Relaxed crystal structures

NiOs (P4/mmm), relaxed in r2SCAN:
{"group": "P4/mmm", "cell": {"a": 2.594, "c": 3.661}, "sites": [["Os", "1a", 0, 0, 0], ["Ni", "1d", 0.5, 0.5, 0.5]]}

NiRu (P4/mmm), relaxed in r2SCAN:
{"group": "P4/mmm", "cell": {"a": 2.572, "c": 3.642}, "sites": [["Ru", "1a", 0, 0, 0], ["Ni", "1d", 0.5, 0.5, 0.5]]}
